Relaxed point defects in Zr6Nb2O17 (C2)

Each is one defect in a periodic cell, named by the atoms that it adds and removes. Nearby atoms may have rearranged, and its site needn't be the most stable one. Unless it was free, the lattice is the bulk crystal's, which may come from another functional.

Nb in place of one O atom (Nb17O135Zr48, charge +6, atomic moments summing to 0.9 μB), loosely relaxed in r2SCAN:
200
Lattice="0 10.4991 0 -1.0421 5.2495 9.9058 20.24 2.6248 4.9871" pbc="T T T"
O 1.157 9.925 1.292
O 1.37 7.435 1.413
O 1.355 2.256 1.526
O 2.181 4.729 1.57
O 3.712 10.169 1.572
O 6.342 4.945 1.678
O 6.433 10.149 1.746
O 3.976 2.925 1.846
O 3.867 7.585 1.961
O 6.437 7.516 2.237
O 6.417 2.201 2.264
O 8.826 2.224 2.607
O 8.847 7.48 2.602
O 11.365 2.315 2.878
Zr 2.391 6.36 2.86
O 11.366 7.552 2.885
Zr 2.034 10.557 2.948
Zr 5.117 9.039 3.047
Nb 2.316 3.002 3.065
Zr 5.359 3.827 3.206
Nb 7.529 6.088 3.272
Nb 7.561 11.266 3.301
Zr 9.974 3.75 3.636
O 0.567 6.5 3.648
Zr 9.999 9.015 3.674
O 0.597 11.805 3.694
O 0.688 3.862 3.918
O 5.49 5.759 3.899
O 0.796 9.15 3.913
O 5.566 10.887 3.925
O 7.543 4.191 4.038
O 3.269 4.491 3.974
Zr 12.416 5.962 3.982
Zr 12.422 11.215 3.981
O 3.289 9.493 4.098
O 7.792 9.456 4.108
O 3.154 12.127 4.109
Zr 14.941 3.697 4.288
Zr 14.942 8.934 4.281
O 10.108 5.665 4.388
O 10.137 10.948 4.39
Nb 17.464 5.916 4.563
Nb 17.436 11.167 4.561
O 2.956 7.067 4.691
O 12.104 4.043 4.861
O 5.498 8.244 4.863
O 12.101 9.297 4.858
O 5.434 2.96 4.959
O 14.312 5.534 5.068
O 7.694 6.7 5.057
O 14.314 10.776 5.064
O 7.658 11.965 5.08
O 16.7 4.301 5.445
O 16.708 9.534 5.436
O 9.563 3.088 5.487
O 9.627 8.316 5.532
Nb 2.225 8.787 5.644
Zr 4.822 11.622 5.643
Nb 2.061 3.704 5.684
O 19.101 6.277 5.719
Zr 4.777 6.488 5.663
O 19.012 11.457 5.702
O 11.982 6.799 5.797
O 11.988 12.057 5.8
Zr 7.37 8.64 5.941
Zr 7.342 3.391 5.966
O 14.269 8.182 6.033
O 14.276 13.438 6.046
O 16.611 6.854 6.056
O 16.567 12.099 6.054
O 0.893 10.167 6.232
Zr 9.786 11.648 6.25
O 0.762 4.987 6.28
Zr 9.788 6.38 6.25
O 19.082 3.634 6.401
O 19.149 8.873 6.419
O 0.847 12.849 6.424
O 3.339 5.064 6.537
O 0.846 7.6 6.477
Nb 12.223 8.599 6.641
O 3.366 10.262 6.556
Nb 12.235 13.857 6.641
O 5.908 4.901 6.713
O 5.962 10.146 6.689
O 3.307 12.945 6.791
Zr 14.67 6.297 6.895
Zr 14.65 11.539 6.895
O 8.387 4.959 7.036
O 3.315 7.742 7.041
O 8.409 10.206 7.041
O 5.885 7.476 7.212
Zr 17.23 8.544 7.188
O 5.882 12.723 7.234
Zr 17.192 13.751 7.19
O 10.936 4.815 7.31
O 10.936 10.07 7.316
Zr 19.832 10.638 7.446
Zr 19.602 5.321 7.486
O 8.309 7.464 7.562
Zr 1.922 11.468 7.639
O 8.319 12.729 7.562
O 13.356 4.759 7.68
Zr 1.895 6.188 7.68
O 13.355 9.998 7.681
O 10.846 7.559 7.839
O 10.84 12.811 7.823
O 15.925 4.884 7.972
O 15.935 10.137 7.966
Zr 4.555 14.341 7.965
Zr 4.663 9.083 8.054
O 13.305 7.419 8.169
Nb 7.036 11.306 8.241
O 13.299 12.668 8.174
Nb 7.011 6.041 8.25
O 18.363 6.953 8.283
O 18.408 12.215 8.296
O 15.891 7.444 8.493
O 0.082 11.602 8.528
O 15.882 12.676 8.5
O 0.075 6.408 8.602
Zr 9.459 9.011 8.61
Zr 9.468 14.273 8.618
O 18.324 9.637 8.702
O 18.275 14.846 8.737
O 4.986 10.96 8.836
O 2.557 14.922 8.813
O 4.966 5.661 8.929
Zr 11.901 5.967 8.937
Zr 11.896 11.217 8.932
O 0.016 9.031 9.045
O 7.163 9.466 9.038
O 2.666 9.771 8.961
O 0.097 14.198 8.97
O 7.255 14.731 9.059
Zr 14.435 8.944 9.233
Zr 14.42 14.199 9.236
O 9.576 10.94 9.346
O 9.643 5.692 9.352
O 2.507 12.371 9.446
Nb 16.937 5.923 9.537
O 2.466 7.034 9.525
Nb 16.967 11.167 9.506
Zr 19.491 8.06 9.769
O 4.941 8.193 9.813
O 11.565 9.302 9.813
Zr 19.53 13.263 9.839
O 4.943 13.564 9.801
O 11.6 14.539 9.81
O 13.793 5.535 10.021
O 7.172 6.718 10.022
Nb 1.578 8.675 10.036
O 13.787 10.777 10.017
O 7.099 11.988 10.027
Nb 1.625 13.994 10.252
O 16.191 9.548 10.388
O 16.17 14.798 10.394
O 9.07 8.341 10.474
Zr 4.325 11.831 10.523
O 9.1 13.565 10.473
O 18.571 6.257 10.655
Zr 4.218 6.442 10.656
O 18.596 11.496 10.671
O 11.478 6.809 10.762
O 11.461 12.047 10.752
Zr 6.808 8.637 10.876
Zr 6.86 13.934 10.892
O 16.072 6.854 11.017
O 13.755 8.191 10.987
O 16.095 12.091 11.005
O 13.763 13.431 10.993
Zr 9.27 6.402 11.203
Zr 9.261 11.636 11.212
O 18.569 8.918 11.358
O 18.576 14.152 11.364
Nb 11.71 8.609 11.589
Nb 11.706 13.848 11.592
Zr 14.132 6.299 11.849
Zr 14.142 11.541 11.84
O 7.826 10.208 12
O 7.89 15.461 11.987
Zr 16.685 8.538 12.147
Zr 16.677 13.775 12.126
O 10.402 10.068 12.263
O 10.419 15.315 12.263
Zr 19.24 10.593 12.457
Zr 19.264 15.867 12.469
O 12.831 10.004 12.634
O 12.835 15.249 12.632
O 15.403 10.136 12.925
O 15.403 15.379 12.915
O 12.779 7.421 13.126
O 12.779 12.663 13.118
O 17.839 12.209 13.225
O 17.843 17.438 13.22
O 15.352 7.444 13.447
O 15.357 12.682 13.445
O 17.787 9.615 13.678
O 17.79 14.849 13.672
Zr 19.002 7.966 14.702
Zr 18.943 13.331 14.662
